Relaxed structures from a DFT study of interstitial H near the interface of HfO2/SiO2 on Si0.5Ge0.5(001) strained to Si

They can include metastable forms and reference structures, such as a clean host or a free molecule. Learned potentials proposed many of the starting structures, and made any amorphous part.

A periodic cell (Ge40H5Hf33O130Si82, charge +1), relaxed in r2SCAN:
290
Lattice="10.8885 0 0 0 10.8885 0 1.0953 -0.3708 38.3968" pbc="T T T"
O 2.859 2.754 0.021
Si 4.042 3.874 0.143
O 8.325 8.135 0.07
Si 9.476 9.281 0.12
Si 1.994 7.063 0.214
Si 4.056 9.452 0.213
Si 1.602 1.747 0.259
Si 7.227 6.971 0.334
Si 7.5 1.82 0.406
Si 9.133 3.629 0.425
Si 0.232 8.12 1.403
Si 2.842 0.1 1.483
Si 5.664 2.776 1.518
Ge 5.618 8.236 1.517
Si 8.495 0.059 1.552
Si 3.032 5.495 1.565
Ge 0.083 2.804 1.671
Si 8.32 5.417 1.676
Si 4.264 1.413 2.874
Si 9.805 6.796 2.895
Ge 1.546 9.525 2.874
Ge 7.033 9.616 2.918
Ge 1.56 4.204 2.973
Ge 4.326 6.852 3.007
Ge 9.757 1.33 3.102
Ge 6.937 4.099 3.064
Si 8.449 8.195 4.232
Si 5.606 0.074 4.296
Si 2.924 2.752 4.295
Si 2.926 8.219 4.336
Ge 0.265 -0.038 4.444
Si 8.366 2.743 4.418
Si 0.177 5.497 4.402
Ge 5.624 5.497 4.486
Ge 7.17 6.846 5.727
Si 4.237 9.641 5.694
Ge 1.619 1.419 5.802
Ge 6.987 1.367 5.764
Ge 4.203 4.084 5.801
Si 9.728 4.103 5.794
Ge 1.571 6.857 5.758
Ge 9.69 9.509 5.788
Ge 5.909 8.495 6.963
Si 2.947 0.033 7.203
Si 8.371 0.035 7.18
Ge 5.619 2.733 7.192
Si 11.051 2.723 7.186
Si 2.842 5.441 7.178
Si 8.406 5.45 7.21
Ge 11.073 8.164 7.217
H 5.028 7.41 7.901
Ge 4.273 1.381 8.641
Si 9.705 1.371 8.587
Ge 1.524 4.08 8.607
Ge 6.993 4.113 8.606
Ge 1.564 9.559 8.605
Ge 9.7 6.812 8.655
Si 7.107 9.63 8.662
Si 4.042 6.578 8.82
Ge 5.683 0.023 10.042
Si 11.002 -0.021 9.982
Si 8.338 2.7 9.986
Si 2.941 2.788 10.019
Si 2.888 8.19 10.05
Si 8.354 8.201 10.039
Si 5.601 5.375 10.085
Ge 11.061 5.434 10.08
Ge 1.541 1.359 11.264
Ge 9.614 4.061 11.434
Ge 6.962 6.816 11.411
Ge 4.317 9.51 11.432
Ge 7.033 1.39 11.52
Si 4.28 4.064 11.517
Ge 1.554 6.837 11.479
Si 9.68 9.537 11.466
Si 2.928 0.078 12.665
Ge 11.039 2.633 12.73
Si 8.294 5.464 12.838
Si 11.035 8.186 12.845
Si 8.331 -0.055 12.933
Si 5.621 2.716 12.931
Si 2.963 5.498 12.854
Ge 5.664 8.165 12.944
Ge 1.54 4.064 14.044
Ge 1.618 9.602 14.056
Si 4.237 1.29 14.197
Si 9.679 6.811 14.195
Ge 9.737 1.278 14.277
Ge 6.962 4.118 14.34
Ge 4.196 6.867 14.4
Ge 7.027 9.52 14.504
Si 2.63 2.501 15.401
Si 10.893 5.216 15.38
Si 0.537 0.178 15.537
Si 8.697 2.968 15.521
Si 3.255 8.775 15.557
Si 5.046 10.419 15.555
Si 5.827 5.761 15.681
Si 8.249 7.824 15.796
O 1.552 1.393 15.934
O 9.812 4.097 15.965
O 7.035 6.779 16.087
H 0.763 5.871 16.465
O 3.089 3.3 16.734
O 8.159 2.197 16.846
H 5.292 0.011 16.945
O 11.199 10.249 16.934
O 2.482 8.661 17.02
O 5.104 5.415 17.087
O 8.942 8.057 17.265
Si 1.286 9.353 17.902
O 6.485 3.56 18.23
Si 2.603 3.358 18.286
O 10.042 5.888 18.319
Si 7.862 2.716 18.358
O 1.079 3.96 18.377
Si 5.315 4.644 18.488
Si 9.8 7.476 18.535
O 11.236 8.219 18.562
O 9.244 3.451 18.822
O 2.689 1.869 18.879
O 3.828 4.189 18.977
Si 10.521 4.473 18.981
O 1.975 10.242 19.055
O 7.443 1.497 19.299
O 5.947 5.578 19.643
Si 2.087 0.755 19.873
O 9.009 7.728 19.951
O 0.59 1.286 20.227
O 6.686 10.065 20.311
O 10.757 4.724 20.545
Si 7.549 0.539 20.588
O 9.15 0.264 20.745
O 2.962 0.587 21.209
Si 6.413 5.188 21.152
Si 10.404 1.036 21.386
O 7.86 4.527 21.391
Si 9.221 7.992 21.548
Hf 6.022 8.803 21.656
O 5.315 4.15 21.776
O 6.417 6.663 21.845
O 10.405 8.947 21.881
O 7.105 1.204 21.981
O 3.285 5.754 21.99
O 10.047 2.42 22.227
Hf 9.743 4.466 22.162
O 4.169 8.23 22.196
O 9.346 6.581 22.399
O 7.891 8.579 22.383
O 2.878 3.141 22.501
Si 3.917 4.363 22.528
O 1.573 7.689 22.475
O 11.046 0.275 22.665
Si 3.039 7.183 22.693
O 5.408 10.285 22.908
Hf 3.178 1.034 23.129
Hf 0.714 9.229 23.442
O 11.319 4.816 23.469
O 2.602 9.953 23.612
Hf 7.613 6.646 23.667
Hf 6.603 0.851 23.872
O 4.931 1.965 23.917
O 1.609 1.809 24.057
O 6.498 5.016 24.143
O 3.865 4.603 24.182
Hf 10.456 1.536 24.29
O 8.431 1.985 24.334
O 8.887 4.868 24.272
O 3.374 7.211 24.369
O 5.906 7.626 24.36
Hf 1.869 3.826 24.499
Hf 4.458 9.197 24.456
O 11.489 7.826 24.981
Hf 10.458 6.031 25.062
O 8.764 7.458 25.115
O 10.659 10.597 25.06
O 6.242 10.149 25.222
Hf 7.528 3.61 25.337
Hf 5.066 5.929 25.307
O 3.738 0.339 25.376
O 11.023 3.077 25.582
O 1.408 5.479 25.792
O 6.607 1.673 25.878
Hf 4.569 2.205 26.051
O 2.74 3.008 26.223
O 5.614 4.016 26.253
Hf 2.181 7.318 26.333
O 3.74 8.774 26.356
O 6.728 6.274 26.643
O 3.787 6.028 26.831
O 8.626 9.771 26.849
O 9.816 5.994 26.935
Hf 6.841 -0.246 27.087
Hf 8.324 7.589 27.109
Hf 10.545 10.419 27.113
O 1.478 0.776 27.172
O 8.023 3.758 27.229
O 1.304 9.119 27.191
Hf 3.042 10.476 27.226
O 9.948 1.454 27.353
Hf 0.962 2.716 27.479
O 4.714 0.888 27.676
O 6.523 8.809 27.88
Hf 6.535 4.916 28.212
O 9.999 7.945 28.344
O 1.965 6.901 28.393
O 7.292 1.131 28.518
O 10.415 3.912 28.528
O 2.267 3.79 28.642
Hf 8.901 2.495 28.697
O 4.93 3.662 28.771
Hf 3.402 5.473 28.811
O 8.048 6.172 28.871
Hf 9.98 5.855 29.072
O 5.25 6.384 29.17
O 2.793 9.718 29.186
O 10.644 10.334 29.198
Hf 0.859 8.513 29.298
Hf 5.624 1.88 29.524
O 0.952 1.866 29.671
O 7.323 3.47 29.725
Hf 5.796 8.322 29.71
O 5.434 10.476 29.976
O 3.757 1.503 30.223
O 11.091 6.94 30.44
Hf 2.385 2.967 30.519
O 9.302 1.881 30.596
O 2.935 5.114 30.702
O 7.412 8.202 30.692
Hf 3.631 10.358 30.835
Hf 10.925 0.491 30.905
O 9.56 4.666 31.06
O 4.429 8.464 31.208
O 0.95 9.363 31.208
O 5.878 2.504 31.561
Hf 7.954 3.243 31.71
O 1.973 0.859 31.927
O 1.083 3.691 31.969
Si 10.604 4.504 32.272
Si 7.737 8.407 32.26
O 3.527 3.381 32.393
O 7.106 4.927 32.403
O 9.197 7.848 32.537
Hf 11.189 7.867 32.453
O 9.907 0.093 32.601
O 2.419 7.214 32.58
O 7.484 9.955 32.632
Si 4.858 2.603 32.833
Hf 2.537 5.186 32.77
O 11.258 5.813 32.943
O 7.832 1.711 32.958
O 3.246 9.84 33.018
O 6.526 7.593 33.078
Si 8.433 0.248 33.237
O 4.289 1.124 33.222
Si 2.778 0.476 33.309
O 4.752 5.943 33.265
Hf 4.085 7.953 33.267
O 9.792 3.579 33.374
Si 6.401 5.94 33.41
O 5.464 3.327 34.168
O 11.233 8.715 34.254
O 1.954 0.776 34.633
O 2.458 5.197 34.74
O 7.212 5.844 34.83
O 8.286 0.067 34.865
Si 10.009 3.434 35.029
O 3.446 7.619 35.136
O 11.53 2.879 35.394
O 8.812 2.517 35.582
O 9.676 4.916 35.573
O 9.291 7.47 35.578
Si 1.981 1.957 35.748
O 3.51 2.547 35.662
Si 5.135 2.805 35.688
Si 2.472 6.455 35.748
Si 10.792 8.137 35.681
O 6.217 1.578 35.841
Si 8.523 6.056 35.772
Si 7.83 1.248 35.862
O 11.859 6.986 36.073
O 5.466 3.808 36.943
O 10.842 9.225 36.929
O 1.891 1.26 37.217
O 2.911 5.883 37.216
O 7.925 5.961 37.288
O 8.161 0.785 37.371
H 5.765 9.643 37.38
H 10.719 3.698 37.503
O 4.044 7.952 38.195

A periodic cell (Ge40H5Hf33O130Si82, net moment 1 μB), relaxed in r2SCAN:
290
Lattice="10.8885 0 0 0 10.8885 0 1.0953 -0.3708 38.3968" pbc="T T T"
O 2.835 2.75 -0.003
O 8.287 8.124 0.045
Si 9.447 9.259 0.136
Si 4.029 3.854 0.159
Si 1.962 7.035 0.238
Si 4.036 9.409 0.218
Si 1.592 1.732 0.259
Si 7.198 6.955 0.336
Si 7.479 1.791 0.422
Si 9.125 3.593 0.42
Si 0.195 8.101 1.435
Si 2.83 0.075 1.469
Si 5.643 2.736 1.539
Ge 5.588 8.199 1.546
Si 8.462 0.027 1.579
Si 8.312 5.393 1.648
Si 3.018 5.476 1.585
Ge 0.07 2.779 1.682
Si 4.247 1.355 2.889
Si 9.742 6.777 2.913
Ge 1.539 9.515 2.867
Ge 6.939 4.084 3.043
Ge 1.545 4.183 2.985
Ge 4.298 6.823 3.047
Ge 7.001 9.582 2.951
Ge 9.742 1.303 3.11
Si 2.906 2.699 4.294
Si 8.373 8.148 4.305
Si 5.567 0.009 4.354
Si 8.349 2.727 4.425
Si 0.125 5.473 4.397
Si 2.892 8.218 4.371
Ge 5.634 5.452 4.504
Ge 0.255 10.824 4.457
Ge 1.474 6.868 5.724
Ge 6.98 1.336 5.76
Ge 1.596 1.403 5.814
Ge 4.21 4.007 5.765
Si 9.716 4.079 5.801
Ge 7.053 6.858 5.835
Si 4.258 9.537 5.786
Ge 9.663 9.497 5.789
H 4.083 6.689 6.04
Si 3.154 5.748 6.969
Si 2.947 0.016 7.203
Si 8.374 0.04 7.189
Ge 5.618 2.702 7.202
Si 0.218 2.784 7.217
Si 8.393 5.443 7.21
Si 5.61 8.192 7.215
Ge 11.038 8.161 7.243
Ge 1.697 4.26 8.444
Si 9.725 1.399 8.561
Ge 6.984 4.115 8.608
Ge 7.03 9.549 8.576
Ge 1.566 9.554 8.611
Ge 4.253 1.379 8.65
Ge 9.689 6.792 8.674
Si 4.308 6.858 8.677
Ge 5.685 0.03 10.05
Si 11.011 0.004 9.971
Si 8.35 2.711 9.978
Si 2.932 2.863 9.969
Ge 11.133 5.409 10.03
Si 5.609 5.462 10.041
Si 2.939 8.191 10.027
Si 8.359 8.214 10.053
Ge 1.565 1.402 11.221
Ge 9.641 4.093 11.397
Ge 6.99 6.822 11.415
Ge 1.575 6.856 11.438
Ge 4.304 9.539 11.431
Ge 7.04 1.405 11.504
Si 4.297 4.118 11.46
Si 9.693 9.56 11.452
Si 2.929 0.123 12.664
Ge 11.054 2.654 12.708
Si 2.974 5.522 12.831
Si 8.327 5.482 12.84
Si 11.057 8.204 12.819
Si 8.341 -0.035 12.926
Si 5.629 2.76 12.891
Ge 5.671 8.183 12.932
Ge 1.552 4.086 14.024
Ge 1.623 9.627 14.041
Si 4.254 1.334 14.177
Si 9.707 6.838 14.189
Ge 9.754 1.305 14.258
Ge 6.976 4.137 14.32
Ge 4.204 6.887 14.388
Ge 7.035 9.538 14.489
Si 2.641 2.526 15.387
Si 10.91 5.234 15.372
Si 0.55 0.205 15.528
Si 8.71 2.994 15.507
Si 3.266 8.803 15.54
Si 5.058 10.454 15.533
Si 5.846 5.782 15.665
Si 8.261 7.845 15.784
O 1.572 1.412 15.936
O 9.824 4.121 15.969
O 7.053 6.794 16.093
H 0.781 5.87 16.469
O 3.096 3.32 16.732
O 8.17 2.226 16.841
H 5.298 0.039 16.927
O 11.209 10.283 16.937
O 2.495 8.691 17.013
O 5.132 5.421 17.081
O 8.948 8.077 17.266
Si 1.296 9.378 17.888
Si 2.613 3.377 18.278
O 6.49 3.56 18.265
O 10.053 5.91 18.332
Si 7.876 2.729 18.351
O 1.089 3.976 18.387
Si 5.325 4.658 18.481
Si 9.811 7.5 18.525
O 11.246 8.246 18.56
O 9.252 3.469 18.832
O 2.699 1.892 18.888
O 3.836 4.21 18.976
Si 10.53 4.491 18.977
O 1.983 10.257 19.058
O 7.479 1.497 19.293
O 5.95 5.594 19.645
Si 2.094 0.771 19.866
O 9.023 7.749 19.952
O 0.595 1.3 20.229
O 6.696 10.075 20.314
O 10.764 4.734 20.548
Si 7.561 0.55 20.586
O 9.158 0.265 20.77
Si 6.414 5.196 21.148
O 2.966 0.601 21.21
Si 10.416 1.045 21.39
O 7.861 4.537 21.401
Si 9.225 8 21.548
Hf 6.028 8.807 21.647
O 5.316 4.158 21.777
O 6.416 6.669 21.85
O 10.401 8.958 21.904
O 7.105 1.218 21.976
O 3.286 5.764 21.992
O 10.055 2.426 22.236
Hf 9.748 4.474 22.157
O 4.176 8.238 22.208
O 9.349 6.588 22.401
O 7.89 8.582 22.384
O 2.877 3.151 22.504
Si 3.918 4.372 22.527
O 1.578 7.699 22.479
O 11.067 0.286 22.668
Si 3.043 7.191 22.698
O 5.419 10.286 22.906
Hf 3.177 1.042 23.125
Hf 0.72 9.238 23.449
O 11.322 4.823 23.473
O 2.61 9.961 23.615
Hf 7.615 6.648 23.665
Hf 6.606 0.858 23.866
O 4.932 1.968 23.915
O 1.615 1.818 24.065
O 6.5 5.019 24.146
O 3.868 4.61 24.183
Hf 10.461 1.544 24.291
O 8.435 1.989 24.335
O 8.889 4.874 24.277
O 3.377 7.216 24.373
O 5.91 7.628 24.368
Hf 1.873 3.834 24.502
Hf 4.465 9.202 24.455
O 11.492 7.833 24.986
Hf 10.46 6.038 25.064
O 8.764 7.462 25.117
O 10.661 10.603 25.061
O 6.248 10.155 25.219
Hf 7.531 3.615 25.338
Hf 5.07 5.933 25.311
O 3.743 0.343 25.382
O 11.025 3.082 25.586
O 1.41 5.486 25.796
O 6.609 1.678 25.876
Hf 4.572 2.206 26.052
O 2.744 3.014 26.226
O 5.617 4.019 26.254
Hf 2.185 7.323 26.337
O 3.744 8.779 26.357
O 6.73 6.276 26.647
O 3.789 6.03 26.834
O 9.818 5.998 26.937
O 8.629 9.773 26.851
Hf 6.844 -0.242 27.086
Hf 8.326 7.591 27.112
Hf 10.548 10.422 27.115
O 1.481 0.778 27.171
O 8.025 3.761 27.23
O 1.308 9.122 27.194
Hf 3.046 10.479 27.231
O 9.95 1.456 27.354
Hf 0.965 2.718 27.483
O 4.719 0.89 27.678
O 6.521 8.816 27.881
Hf 6.537 4.918 28.215
O 10 7.948 28.347
O 1.973 6.907 28.397
O 7.294 1.135 28.517
O 10.417 3.915 28.526
O 2.268 3.793 28.643
Hf 8.904 2.497 28.701
O 4.932 3.666 28.771
Hf 3.405 5.473 28.816
O 8.049 6.175 28.873
Hf 9.981 5.856 29.078
O 5.252 6.387 29.171
O 2.796 9.725 29.192
O 10.646 10.337 29.198
Hf 0.86 8.513 29.304
Hf 5.625 1.883 29.529
O 0.951 1.868 29.667
O 7.325 3.471 29.725
Hf 5.791 8.327 29.711
O 5.438 10.484 29.982
O 3.756 1.508 30.217
O 11.096 6.937 30.439
Hf 2.383 2.969 30.523
O 9.305 1.884 30.595
O 2.935 5.112 30.703
O 7.407 8.199 30.688
Hf 3.636 10.364 30.842
Hf 10.925 0.492 30.908
O 9.56 4.67 31.055
O 4.427 8.468 31.208
O 0.94 9.362 31.212
O 5.873 2.51 31.56
Hf 7.953 3.245 31.716
O 1.972 0.858 31.921
O 1.077 3.691 31.969
Si 10.598 4.505 32.274
Si 7.733 8.402 32.257
O 3.522 3.379 32.395
O 7.094 4.93 32.388
O 9.193 7.841 32.525
Hf 11.185 7.87 32.467
O 9.902 0.093 32.596
O 2.414 7.214 32.581
O 7.483 9.951 32.623
Si 4.855 2.602 32.836
Hf 2.534 5.185 32.779
O 7.825 1.704 32.944
O 11.255 5.813 32.944
O 3.236 9.837 33.017
O 6.52 7.59 33.074
Si 8.427 0.244 33.236
O 4.287 1.116 33.202
Si 2.773 0.475 33.309
O 4.744 5.942 33.257
Hf 4.076 7.951 33.28
O 9.776 3.583 33.368
Si 6.393 5.937 33.405
O 5.461 3.321 34.17
O 11.214 8.721 34.258
O 1.945 0.775 34.625
O 2.458 5.192 34.739
O 7.204 5.834 34.818
O 8.277 0.059 34.858
Si 9.998 3.429 35.032
O 3.438 7.607 35.138
O 11.525 2.877 35.369
O 3.504 2.54 35.642
O 8.803 2.503 35.566
O 9.66 4.91 35.57
O 9.276 7.462 35.561
Si 1.973 1.955 35.748
Si 5.131 2.798 35.697
Si 10.773 8.134 35.688
O 6.211 1.565 35.831
Si 8.507 6.051 35.776
Si 2.46 6.444 35.761
Si 7.823 1.235 35.869
O 11.842 6.974 36.047
O 5.462 3.793 36.95
O 10.828 9.209 36.938
O 1.879 1.256 37.207
O 2.876 5.866 37.225
O 7.892 5.96 37.276
O 8.158 0.767 37.368
H 5.748 9.574 37.371
H 10.71 3.615 37.482
O 4.011 7.918 38.197

A periodic cell (Ge40H5Hf33O130Si82, net moment 1 μB), relaxed in r2SCAN:
290
Lattice="10.8885 0 0 0 10.8885 0 1.0953 -0.3708 38.3968" pbc="T T T"
O 8.334 8.14 0.043
Si 4.046 3.89 0.14
Si 9.482 9.29 0.123
Si 2.009 7.078 0.222
Si 4.074 9.457 0.22
Si 1.616 1.756 0.262
Si 7.239 6.98 0.341
Si 7.506 1.828 0.413
Si 9.144 3.632 0.428
Si 0.245 8.134 1.4
Si 2.858 0.11 1.482
Si 5.671 2.798 1.505
Ge 5.631 8.242 1.528
Si 8.498 0.064 1.556
Si 3.039 5.505 1.571
Ge 0.096 2.811 1.675
Si 8.339 5.427 1.675
Si 4.28 1.437 2.864
Si 9.825 6.809 2.892
Ge 1.56 9.534 2.875
Ge 7.044 9.624 2.932
Ge 1.57 4.214 2.982
Ge 4.337 6.856 3.018
Ge 9.767 1.333 3.105
Ge 6.947 4.11 3.058
Si 8.465 8.195 4.236
Si 5.611 0.099 4.287
Si 2.939 2.762 4.302
Si 2.94 8.233 4.345
Ge 0.273 -0.036 4.449
Si 8.371 2.751 4.417
Si 0.192 5.512 4.41
Ge 5.644 5.502 4.494
Ge 7.183 6.867 5.722
Si 4.272 9.66 5.676
Ge 1.628 1.423 5.804
Ge 6.999 1.371 5.768
Ge 4.21 4.101 5.811
Si 9.734 4.109 5.792
Ge 1.596 6.86 5.773
Ge 9.695 9.514 5.796
Ge 5.887 8.477 6.93
Si 2.961 0.026 7.192
Si 8.373 0.035 7.194
Ge 5.627 2.739 7.194
Si 11.048 2.72 7.181
Si 2.855 5.446 7.212
Si 8.406 5.457 7.202
Ge 11.085 8.167 7.221
H 4.961 7.455 7.906
Ge 4.277 1.376 8.638
Si 9.709 1.369 8.584
Ge 1.522 4.073 8.591
Ge 6.999 4.122 8.611
Ge 1.584 9.554 8.612
Si 7.093 9.612 8.622
Ge 9.7 6.813 8.654
Si 4.02 6.546 8.892
Ge 5.685 0.001 10.026
Si 11.007 -0.026 9.978
Si 8.338 2.695 9.983
Si 2.943 2.789 10.011
Si 8.338 8.204 10.025
Si 5.593 5.368 10.092
Ge 11.067 5.433 10.074
Si 2.879 8.162 10.068
Ge 1.546 1.355 11.26
Ge 9.612 4.062 11.427
Ge 6.963 6.807 11.404
Ge 4.306 9.506 11.425
Ge 7.021 1.38 11.511
Si 4.286 4.056 11.512
Ge 1.532 6.844 11.493
Si 9.669 9.534 11.457
Si 2.928 0.073 12.669
Ge 11.038 2.63 12.721
Si 2.957 5.493 12.838
Si 8.291 5.461 12.836
Si 8.322 -0.058 12.925
Si 5.61 2.699 12.933
Ge 5.658 8.158 12.933
Si 11.006 8.183 12.857
Ge 1.54 4.059 14.039
Ge 1.608 9.597 14.056
Si 4.235 1.278 14.208
Si 9.664 6.805 14.208
Ge 9.733 1.274 14.269
Ge 6.958 4.11 14.331
Ge 4.189 6.855 14.391
Ge 7.02 9.511 14.496
Si 2.624 2.494 15.397
Si 10.89 5.208 15.375
Si 0.534 0.179 15.532
Si 8.696 2.968 15.51
Si 3.247 8.761 15.549
Si 5.038 10.401 15.556
Si 5.823 5.754 15.671
Si 8.231 7.817 15.795
O 1.541 1.396 15.95
O 9.813 4.089 15.977
O 7.014 6.779 16.112
H 0.758 5.857 16.468
O 3.086 3.293 16.737
O 8.151 2.204 16.845
O 11.195 10.252 16.939
H 5.281 -0.019 16.952
O 2.476 8.65 17.023
O 5.104 5.389 17.083
O 8.926 8.055 17.273
Si 1.281 9.348 17.893
Si 2.601 3.353 18.281
O 6.479 3.545 18.274
O 10.035 5.887 18.331
Si 7.863 2.71 18.354
O 1.077 3.953 18.387
Si 5.308 4.636 18.487
Si 9.792 7.477 18.529
O 11.227 8.222 18.569
O 9.241 3.446 18.836
O 2.687 1.866 18.887
O 3.821 4.184 18.985
Si 10.518 4.469 18.977
O 1.969 10.232 19.06
O 7.465 1.477 19.293
O 5.933 5.58 19.645
Si 2.082 0.747 19.865
O 9.007 7.726 19.957
O 0.584 1.279 20.228
O 6.686 10.059 20.316
O 10.754 4.719 20.547
Si 7.551 0.534 20.587
O 9.147 0.25 20.771
Si 6.406 5.184 21.147
O 2.953 0.582 21.211
Si 10.405 1.03 21.39
O 7.854 4.528 21.399
Si 9.218 7.986 21.55
Hf 6.021 8.793 21.65
O 5.311 4.145 21.779
O 6.409 6.657 21.85
O 10.396 8.944 21.899
O 7.096 1.206 21.975
O 3.281 5.752 21.994
O 10.047 2.414 22.234
Hf 9.741 4.462 22.155
O 4.167 8.228 22.207
O 9.345 6.576 22.405
O 7.884 8.57 22.387
O 2.872 3.14 22.504
Si 3.913 4.36 22.528
O 1.571 7.687 22.481
O 11.056 0.274 22.669
Si 3.036 7.18 22.698
O 5.412 10.276 22.907
Hf 3.171 1.03 23.123
Hf 0.712 9.227 23.448
O 11.315 4.812 23.471
O 2.602 9.95 23.617
Hf 7.61 6.638 23.666
Hf 6.6 0.848 23.865
O 4.927 1.959 23.913
O 1.608 1.807 24.063
O 6.494 5.009 24.146
O 3.862 4.598 24.184
Hf 10.455 1.535 24.291
O 8.429 1.98 24.334
O 8.883 4.864 24.279
O 3.371 7.205 24.373
O 5.904 7.619 24.366
Hf 1.866 3.824 24.5
Hf 4.459 9.192 24.454
O 11.486 7.825 24.986
Hf 10.455 6.03 25.061
O 8.759 7.456 25.115
O 10.656 10.595 25.062
O 6.241 10.147 25.221
Hf 7.526 3.606 25.338
Hf 5.064 5.924 25.31
O 3.738 0.336 25.379
O 11.021 3.074 25.585
O 1.405 5.478 25.793
O 6.604 1.671 25.875
Hf 4.566 2.201 26.047
O 2.739 3.007 26.226
O 5.612 4.012 26.257
Hf 2.179 7.316 26.335
O 3.739 8.772 26.357
O 6.726 6.272 26.645
O 3.785 6.025 26.833
O 8.623 9.771 26.849
O 9.816 5.995 26.935
Hf 6.839 -0.245 27.085
Hf 8.323 7.588 27.109
Hf 10.543 10.417 27.116
O 1.477 0.774 27.172
O 8.022 3.758 27.228
O 1.304 9.119 27.192
Hf 3.042 10.474 27.227
O 9.947 1.451 27.355
Hf 0.964 2.714 27.483
O 4.714 0.888 27.675
O 6.518 8.812 27.879
Hf 6.536 4.916 28.215
O 9.999 7.949 28.342
O 1.968 6.903 28.395
O 7.291 1.134 28.516
O 10.415 3.913 28.525
O 2.267 3.793 28.642
Hf 8.902 2.495 28.699
O 4.93 3.667 28.776
Hf 3.405 5.473 28.816
O 8.048 6.175 28.871
Hf 9.981 5.855 29.074
O 5.252 6.387 29.17
O 2.794 9.722 29.188
O 10.644 10.335 29.2
Hf 0.86 8.513 29.301
Hf 5.624 1.882 29.527
O 0.953 1.867 29.668
O 7.326 3.473 29.724
Hf 5.795 8.326 29.71
O 5.437 10.483 29.979
O 3.756 1.507 30.218
O 11.093 6.939 30.436
Hf 2.385 2.97 30.521
O 9.306 1.884 30.594
O 2.935 5.114 30.703
O 7.412 8.205 30.689
Hf 3.633 10.363 30.838
Hf 10.927 0.493 30.908
O 9.564 4.671 31.053
O 4.428 8.468 31.204
O 0.947 9.364 31.209
O 5.876 2.511 31.557
Hf 7.955 3.249 31.714
O 1.973 0.861 31.923
O 1.081 3.691 31.968
Si 10.603 4.507 32.271
Si 7.739 8.408 32.258
O 3.526 3.382 32.392
O 7.105 4.934 32.397
O 9.2 7.847 32.526
Hf 11.192 7.87 32.462
O 9.906 0.098 32.599
O 2.421 7.214 32.576
O 7.488 9.956 32.627
Si 4.858 2.605 32.833
Hf 2.538 5.187 32.779
O 7.828 1.71 32.944
O 11.26 5.815 32.94
O 3.242 9.841 33.013
O 6.527 7.595 33.074
Si 8.431 0.251 33.239
O 4.291 1.121 33.205
Si 2.778 0.478 33.309
O 4.754 5.946 33.263
Hf 4.085 7.954 33.272
O 9.785 3.585 33.367
Si 6.404 5.942 33.413
O 5.468 3.328 34.162
O 11.229 8.725 34.251
O 1.955 0.779 34.629
O 2.463 5.206 34.74
O 7.215 5.847 34.827
O 8.28 0.073 34.862
Si 10.008 3.439 35.029
O 3.444 7.626 35.129
O 11.532 2.882 35.375
O 8.807 2.521 35.564
O 3.51 2.553 35.637
O 9.677 4.923 35.561
O 9.291 7.476 35.562
Si 1.983 1.961 35.75
Si 5.136 2.814 35.691
Si 10.789 8.148 35.684
O 6.217 1.583 35.836
Si 8.525 6.064 35.779
Si 2.473 6.462 35.756
Si 7.829 1.253 35.868
O 11.855 6.989 36.054
O 5.466 3.826 36.929
O 10.848 9.235 36.923
O 1.898 1.269 37.213
O 2.913 5.897 37.217
O 7.929 5.97 37.287
O 8.172 0.792 37.368
H 5.785 9.646 37.385
H 10.72 3.685 37.495
O 4.069 7.954 38.178
O 3.959 2.398 38.385
